Relaxed structures from a DFT study of interstitial He at the intrinsic stacking fault on (111) in CdTe (F-43m)

They can include metastable forms and reference structures, such as a clean host or a free molecule. Learned potentials proposed many of the starting structures, and made any amorphous part.

A guest at one site (Cd60HeTe60), relaxed in r2SCAN:
121
Lattice="13.9106 -8.0313 0 0 16.0625 0 0 0 18.9464" pbc="T T T"
Cd 6.962 -4.019 -0.001
Cd 6.948 4.012 -0.001
Cd 0 8.039 -0.001
Te 6.958 -4.017 2.837
Te 11.593 -4.017 2.834
Te 0 0 2.833
Te 4.635 0 2.833
Te 9.274 0 2.829
Te 2.317 4.014 2.833
Te 6.952 4.014 2.837
Te 11.593 4.018 2.833
Te 0 8.035 2.837
Te 4.637 8.031 2.828
Te 9.276 8.032 2.833
Te 2.317 12.049 2.833
Cd 9.276 -5.356 3.782
Cd 2.317 -1.337 3.782
Cd 6.955 -1.338 3.774
Cd 11.591 -1.339 3.774
Cd 0 2.676 3.782
Cd 4.634 2.676 3.782
Cd 9.274 2.677 3.773
Cd 2.319 6.693 3.774
Cd 6.955 6.694 3.773
Cd 11.593 6.694 3.782
Cd 0 10.712 3.783
Cd 4.636 10.708 3.774
Te 9.276 -5.355 6.622
Te 2.317 -1.337 6.623
Te 6.957 -1.338 6.614
Te 11.59 -1.336 6.614
Te 0 2.675 6.623
Te 4.635 2.676 6.622
Te 9.273 2.674 6.614
Te 2.32 6.695 6.614
Te 6.953 6.694 6.614
Te 11.593 6.694 6.623
Te 0 10.711 6.622
Te 4.637 10.705 6.614
Cd 11.592 -6.692 7.581
Cd 4.639 -2.679 7.555
Cd 9.274 -2.677 7.568
Cd 2.319 1.339 7.581
Cd 6.955 1.338 7.567
Cd 11.592 1.34 7.568
Cd 0 5.357 7.555
Cd 4.636 5.354 7.567
Cd 9.271 5.353 7.555
Cd 2.318 9.371 7.568
Cd 6.956 9.37 7.567
Cd 0 13.386 7.581
Te 11.598 -6.696 10.423
Te 4.66 -2.691 10.401
Te 9.28 -2.679 10.412
Te 2.312 1.336 10.423
Te 6.951 1.334 10.412
Te 11.59 1.345 10.412
Te 9.25 5.341 10.4
Te 0 5.382 10.401
Te 4.631 5.352 10.412
Te 2.32 9.376 10.412
Te 6.959 9.366 10.412
Te 0 13.392 10.423
Cd 9.278 -5.357 11.363
Cd 2.356 -1.36 11.357
Cd 6.965 -1.34 11.367
Cd 11.588 -1.329 11.367
Cd -0.001 2.722 11.357
Cd 4.632 2.674 11.363
Cd 9.267 2.67 11.367
Cd 2.322 6.702 11.367
Cd 6.945 6.691 11.366
Cd 11.554 6.671 11.356
Cd 0 10.713 11.363
Cd 4.643 10.701 11.367
He 0 0 12.581
Te 9.278 -5.356 14.207
Te 2.349 -1.357 14.214
Te 6.962 -1.342 14.21
Te 11.591 -1.331 14.21
Te 0 2.713 14.214
Te 4.633 2.675 14.207
Te 9.267 2.673 14.21
Te 2.319 6.701 14.21
Te 6.948 6.689 14.21
Te 11.561 6.675 14.214
Te 0 10.714 14.208
Te 4.643 10.704 14.21
Cd 11.603 -6.698 15.14
Cd 2.308 1.332 15.14
Cd -0.001 13.399 15.141
Cd 4.658 -2.69 15.173
Cd 9.279 -2.681 15.155
Cd 6.949 1.335 15.155
Cd 11.592 1.346 15.155
Cd 9.252 5.342 15.173
Cd 0 5.379 15.173
Cd 4.63 5.351 15.155
Cd 2.318 9.377 15.155
Cd 6.962 9.366 15.155
Te 11.594 -6.694 17.986
Te 4.642 -2.68 18.008
Te 9.276 -2.678 17.995
Te 2.316 1.337 17.985
Te 6.953 1.337 17.995
Te 11.592 1.342 17.995
Te 0 5.361 18.008
Te 4.634 5.353 17.995
Te 9.268 5.351 18.008
Te 2.318 9.373 17.995
Te 6.957 9.368 17.995
Te 0 13.389 17.986
Cd 11.593 -4.02 18.94
Cd 0 0 18.94
Cd 4.632 0.002 18.94
Cd 9.274 0 18.936
Cd 2.318 4.011 18.94
Cd 11.596 4.019 18.94
Cd 4.637 8.032 18.936
Cd 9.278 8.034 18.94
Cd 2.314 12.05 18.94

A guest at one site (Cd60HeTe60), relaxed in r2SCAN:
121
Lattice="13.9106 -8.0313 0 0 16.0625 0 0 0 18.9464" pbc="T T T"
Cd 9.274 0.001 0
Cd 4.637 8.032 0
Te 6.949 -4.012 2.83
Te 11.594 -4.017 2.832
Te 0 0.001 2.835
Te 4.634 0 2.832
Te 9.274 0.001 2.838
Te 2.317 4.014 2.832
Te 6.962 4.02 2.83
Te 11.593 4.019 2.833
Te 0 8.024 2.83
Te 4.637 8.032 2.838
Te 9.277 8.031 2.832
Te 2.318 12.05 2.832
Cd 9.27 -5.351 3.764
Cd 2.317 -1.337 3.788
Cd 6.953 -1.336 3.779
Cd 11.591 -1.341 3.779
Cd 0 2.676 3.788
Cd 4.642 2.68 3.764
Cd 9.277 2.678 3.779
Cd 2.32 6.69 3.779
Cd 6.958 6.695 3.779
Cd 11.594 6.694 3.788
Cd 0 10.704 3.764
Cd 4.634 10.71 3.779
Te 9.25 -5.34 6.605
Te 2.313 -1.335 6.626
Te 6.95 -1.334 6.619
Te 11.591 -1.345 6.62
Te 0 2.671 6.626
Te 4.661 2.692 6.605
Te 9.28 2.68 6.62
Te 2.32 6.687 6.62
Te 6.961 6.697 6.62
Te 11.597 6.696 6.626
Te 0 10.681 6.605
Te 4.631 10.711 6.62
Cd 11.554 -6.671 7.559
Cd 4.632 -2.674 7.57
Cd 9.267 -2.669 7.572
Cd 6.965 1.341 7.572
Cd 11.589 1.33 7.572
Cd 2.357 1.361 7.558
Cd 0 5.348 7.57
Cd 4.644 5.362 7.572
Cd 9.279 5.357 7.57
Cd 2.322 9.361 7.572
Cd 6.946 9.372 7.572
Cd 0 13.342 7.559
He 0 0 8.783
Te 11.561 -6.674 10.416
Te 4.634 -2.675 10.414
Te 9.267 -2.673 10.416
Te 6.962 1.343 10.415
Te 11.592 1.331 10.415
Te 2.35 1.357 10.416
Te 0 5.352 10.414
Te 4.644 5.358 10.415
Te 9.277 5.357 10.415
Te 2.319 9.362 10.415
Te 6.948 9.374 10.415
Te 0 13.349 10.416
Cd 2.308 -1.332 11.346
Cd 0 2.666 11.347
Cd 11.603 6.7 11.346
Cd 9.252 -5.342 11.383
Cd 6.95 -1.333 11.366
Cd 11.591 -1.345 11.367
Cd 4.658 2.689 11.383
Cd 9.281 2.68 11.367
Cd 2.32 6.686 11.367
Cd 6.961 6.698 11.366
Cd 0 10.684 11.383
Cd 4.63 10.711 11.367
Te 9.27 -5.351 14.222
Te 2.316 -1.337 14.196
Te 6.954 -1.336 14.211
Te 11.592 -1.34 14.211
Te 0 2.674 14.196
Te 4.641 2.68 14.222
Te 9.276 2.678 14.211
Te 2.319 6.691 14.211
Te 6.957 6.695 14.211
Te 11.595 6.695 14.196
Te 0 10.705 14.222
Te 4.635 10.709 14.211
Cd 0 5.348 15.15
Cd 11.595 -6.694 15.15
Cd 4.631 -2.674 15.15
Cd 9.271 -2.673 15.161
Cd 2.316 1.337 15.15
Cd 6.96 1.339 15.16
Cd 11.591 1.335 15.161
Cd 4.64 5.359 15.161
Cd 9.279 5.358 15.15
Cd 2.321 9.366 15.161
Cd 6.951 9.371 15.161
Cd 0 13.39 15.15
Te 11.594 -6.693 17.991
Te 4.634 -2.675 17.99
Te 9.273 -2.676 18
Te 2.317 1.338 17.991
Te 6.957 1.339 18
Te 11.592 1.338 18
Te 0 5.351 17.99
Te 4.637 5.356 18
Te 9.277 5.356 17.99
Te 2.319 9.369 18
Te 6.954 9.37 18
Te 0 13.387 17.991
Cd 6.951 -4.013 18.937
Cd 11.593 -4.017 18.939
Cd 0 0 18.943
Cd 4.635 0.001 18.939
Cd 2.318 4.014 18.939
Cd 6.96 4.018 18.937
Cd 11.594 4.018 18.939
Cd 0 8.027 18.937
Cd 9.276 8.032 18.939
Cd 2.317 12.049 18.939

A guest at one site (Cd60HeTe60), relaxed in r2SCAN:
121
Lattice="13.9106 -8.0313 0 0 16.0625 0 0 0 18.9464" pbc="T T T"
He 4.638 2.678 0.939
Te 6.956 -4.016 2.833
Te 11.592 -4.015 2.833
Te 0.004 0.001 2.831
Te 4.638 -0.001 2.832
Te 9.272 0.002 2.831
Te 2.317 4.017 2.832
Te 6.957 4.016 2.833
Te 11.594 4.017 2.833
Te 0 8.032 2.833
Te 4.638 8.029 2.831
Te 9.276 8.033 2.834
Te 2.319 12.046 2.833
Cd 9.274 -5.353 3.777
Cd 2.324 -1.338 3.776
Cd 6.953 -1.338 3.776
Cd 11.59 -1.336 3.775
Cd 0.003 2.68 3.776
Cd 4.637 2.678 3.826
Cd 9.273 2.68 3.777
Cd 2.318 6.689 3.776
Cd 6.958 6.69 3.776
Cd 11.596 6.695 3.775
Cd 0.001 10.709 3.777
Cd 4.638 10.705 3.775
Te 9.274 -5.354 6.617
Te 2.318 -1.339 6.617
Te 6.957 -1.339 6.617
Te 11.593 -1.338 6.616
Te 0 2.678 6.617
Te 4.638 2.677 6.649
Te 9.276 2.678 6.617
Te 2.319 6.694 6.617
Te 6.956 6.694 6.617
Te 11.592 6.693 6.616
Te 0.001 10.709 6.616
Te 4.638 10.71 6.616
Cd 11.592 -6.693 7.566
Cd 4.637 -2.676 7.567
Cd 9.275 -2.677 7.566
Cd 2.31 1.334 7.574
Cd 6.965 1.334 7.574
Cd 11.594 1.338 7.566
Cd 0.001 5.355 7.567
Cd 4.637 5.365 7.574
Cd 9.274 5.355 7.567
Cd 2.32 9.371 7.566
Cd 6.956 9.371 7.566
Cd 0 13.385 7.566
Te 11.592 -6.692 10.41
Te 4.638 -2.677 10.411
Te 9.274 -2.677 10.41
Te 2.318 1.339 10.417
Te 6.957 1.339 10.417
Te 11.593 1.34 10.41
Te 0 5.355 10.411
Te 4.637 5.356 10.417
Te 9.275 5.355 10.412
Te 2.318 9.371 10.41
Te 6.957 9.371 10.41
Te 0.001 13.385 10.41
Cd 9.274 -5.353 11.362
Cd 13.909 -5.353 11.362
Cd 2.319 -1.34 11.362
Cd 6.956 -1.34 11.362
Cd 11.591 -1.337 11.359
Cd 4.637 2.678 11.366
Cd 9.276 2.678 11.363
Cd 2.317 6.695 11.362
Cd 6.957 6.695 11.363
Cd 11.594 6.694 11.359
Cd 0.001 10.709 11.361
Cd 4.637 10.707 11.359
Te 9.274 -5.353 14.206
Te 2.319 -1.338 14.206
Te 6.956 -1.338 14.206
Te 11.587 -1.335 14.203
Te 0.001 2.678 14.206
Te 4.638 2.678 14.209
Te 9.274 2.678 14.206
Te 2.319 6.693 14.206
Te 6.956 6.693 14.206
Te 11.598 6.696 14.203
Te 0.001 10.709 14.206
Te 4.638 10.703 14.203
Cd 13.907 -2.674 15.14
Cd 9.278 5.358 15.14
Cd 4.637 13.382 15.14
Cd 11.593 -6.69 15.152
Cd 9.273 -2.677 15.152
Cd 2.318 1.339 15.156
Cd 6.957 1.339 15.156
Cd 11.593 1.341 15.153
Cd 4.638 5.356 15.156
Cd 2.318 9.369 15.152
Cd 6.958 9.37 15.153
Cd 0.002 13.385 15.152
Te 11.596 -6.689 17.992
Te 9.271 -2.675 17.992
Te 13.885 -2.662 17.981
Te 2.318 1.339 17.991
Te 6.956 1.339 17.992
Te 11.59 1.342 17.992
Te 4.638 5.356 17.992
Te 9.301 5.37 17.982
Te 2.318 9.366 17.992
Te 6.957 9.366 17.992
Te 0.005 13.388 17.992
Te 4.638 13.356 17.981
Cd 11.583 -4.017 18.942
Cd 0.004 0.003 18.937
Cd 4.638 -0.046 18.922
Cd 9.27 0.003 18.937
Cd 13.907 0.01 18.942
Cd 2.28 4.039 18.921
Cd 6.996 4.04 18.923
Cd 11.604 4.015 18.943
Cd 4.637 8.028 18.938
Cd 9.278 8.041 18.943
Cd 2.313 12.039 18.942
Cd 6.963 12.039 18.942

A guest at one site (Cd60HeTe60), relaxed in r2SCAN:
121
Lattice="13.9106 -8.0313 0 0 16.0625 0 0 0 18.9464" pbc="T T T"
Cd 0.009 0.006 -0.001
Cd 4.629 0.006 -0.001
Cd 2.319 4.006 -0.002
He 2.319 1.339 1.887
Te 11.598 -4.018 2.832
Te 9.289 -0.003 2.829
Te 13.907 0.016 2.829
Te 6.95 4.013 2.831
Te 11.581 4.006 2.829
Te 4.641 8.047 2.829
Te 9.259 8.028 2.829
Te 6.967 12.037 2.829
Te 2.319 12.054 2.831
Te 4.69 -0.029 2.853
Te 2.319 4.078 2.853
Te 13.858 8.001 2.853
Cd 9.284 -5.361 3.779
Cd 7.002 -1.364 3.796
Cd 2.319 -1.326 3.77
Cd 11.604 -1.342 3.778
Cd 0.011 2.672 3.77
Cd 4.627 2.673 3.77
Cd 9.265 2.67 3.778
Cd 13.909 2.69 3.778
Cd 2.319 6.747 3.795
Cd 6.945 6.689 3.778
Cd 11.546 6.667 3.795
Cd 4.639 10.721 3.778
Te 9.275 -5.355 6.618
Te 2.319 -1.336 6.614
Te 6.965 -1.343 6.629
Te 11.594 -1.338 6.617
Te 0.002 2.677 6.614
Te 4.636 2.677 6.614
Te 9.273 2.677 6.618
Te 2.319 6.704 6.629
Te 6.954 6.694 6.618
Te 11.584 6.688 6.629
Te 0 10.71 6.617
Te 4.638 10.711 6.618
Cd 11.594 -6.692 7.564
Cd 4.637 -2.675 7.564
Cd 9.282 -2.681 7.577
Cd 2.319 1.339 7.568
Cd 6.955 1.339 7.564
Cd 11.593 1.339 7.568
Cd 0.001 5.354 7.564
Cd 4.637 5.354 7.564
Cd 9.266 5.351 7.577
Cd 2.319 9.38 7.576
Cd 6.956 9.371 7.568
Cd 0.001 13.387 7.564
Te 4.64 -2.677 10.409
Te 9.277 -2.678 10.419
Te 2.319 1.339 10.412
Te 6.957 1.338 10.408
Te 11.592 1.339 10.412
Te 0.001 5.358 10.408
Te 4.637 5.358 10.408
Te 9.271 5.353 10.419
Te 13.908 5.354 10.408
Te 2.319 9.374 10.419
Te 6.956 9.371 10.413
Te 11.591 9.369 10.408
Cd 9.275 -5.356 11.366
Cd 13.907 -5.351 11.352
Cd 6.956 -1.338 11.362
Cd 11.595 -1.337 11.365
Cd 4.641 2.68 11.352
Cd 9.273 2.675 11.365
Cd 13.909 2.68 11.365
Cd 2.319 6.694 11.362
Cd 6.953 6.694 11.365
Cd 11.592 6.694 11.362
Cd 4.639 10.711 11.365
Cd 2.319 14.721 11.352
Te 9.275 -5.355 14.209
Te 13.902 -5.348 14.195
Te 6.956 -1.338 14.207
Te 11.594 -1.337 14.209
Te 4.646 2.683 14.195
Te 9.274 2.677 14.209
Te 2.319 6.694 14.206
Te 6.954 6.694 14.209
Te 11.592 6.693 14.206
Te -0.001 10.71 14.208
Te 4.638 10.711 14.209
Te 2.319 14.715 14.195
Cd 2.319 1.339 15.095
Cd 11.593 -6.694 15.156
Cd 4.638 -2.675 15.156
Cd 9.275 -2.677 15.152
Cd 6.955 1.338 15.156
Cd 11.592 1.339 15.154
Cd 0.002 5.356 15.156
Cd 4.636 5.355 15.156
Cd 9.273 5.355 15.151
Cd 2.319 9.371 15.151
Cd 6.956 9.371 15.154
Cd -0.001 13.387 15.155
Te 2.319 1.339 17.928
Te 11.595 -6.692 17.995
Te 4.636 -2.674 17.995
Te 9.274 -2.676 17.992
Te 6.953 1.339 17.995
Te 11.592 1.339 17.993
Te 0.002 5.352 17.995
Te 4.635 5.353 17.995
Te 9.274 5.355 17.991
Te 2.319 9.371 17.991
Te 6.956 9.371 17.993
Te 0.002 13.389 17.995
Cd 6.955 -4.014 18.936
Cd 11.591 -4.014 18.938
Cd 9.272 0.001 18.936
Cd 6.956 4.017 18.938
Cd 11.593 4.018 18.935
Cd 0.001 8.031 18.935
Cd 4.636 8.031 18.936
Cd 9.276 8.032 18.936
Cd 2.319 12.046 18.938
